Relaxed surfaces of Sc4N3H3 (C2/m)

Miller indices refer to the conventional cell with roughly a = 5.6 Å, b = 9.8 Å, c = 8.0 Å, beta = 103.5°. A slab's termination, or an adsorbate's site, needn't be the most stable one. Unless it was free, the lattice is the bulk crystal's, which may come from another functional.

A (001) slab (12 H, 12 N and 16 Sc atoms), relaxed in r2SCAN:
40
Lattice="5.6576 0 0 -2.8276 4.9004 0 0 0 29.6277" pbc="T T F"
H 2.828 1.631 7.344
H -0.001 3.265 7.344
H 2.829 4.899 7.402
Sc 0.918 1.589 8.437
Sc 3.745 3.307 8.435
Sc 0.993 4.897 8.435
N 4.633 1.772 9.454
N 1.805 3.126 9.452
N -0.781 4.898 9.454
Sc 2.832 1.627 10.854
Sc -0.006 3.266 10.854
N 3.614 0.008 12.252
N 1.023 1.771 12.25
N -1.8 3.135 12.252
Sc 1.921 3.327 13.24
Sc 1.831 0.007 13.277
Sc -0.909 1.589 13.277
H 2.822 4.887 14.204
H 2.817 1.671 14.259
H 0.039 3.276 14.259
H 1.859 0.011 15.368
H -0.919 1.616 15.368
H 1.906 3.301 15.424
Sc 2.807 1.697 16.351
Sc 0.067 3.28 16.351
Sc 2.807 4.86 16.387
N 3.698 0.152 17.376
N 0.875 1.516 17.377
N -1.716 3.279 17.376
Sc 1.905 0.021 18.774
Sc -0.934 1.66 18.774
N 0.093 0.161 20.176
N 2.923 1.515 20.174
N -0.148 3.289 20.174
Sc 0.981 1.698 21.191
Sc 3.736 3.29 21.193
Sc 0.983 4.88 21.193
H 1.899 3.288 22.225
H 1.899 0.022 22.284
H -0.93 1.656 22.284
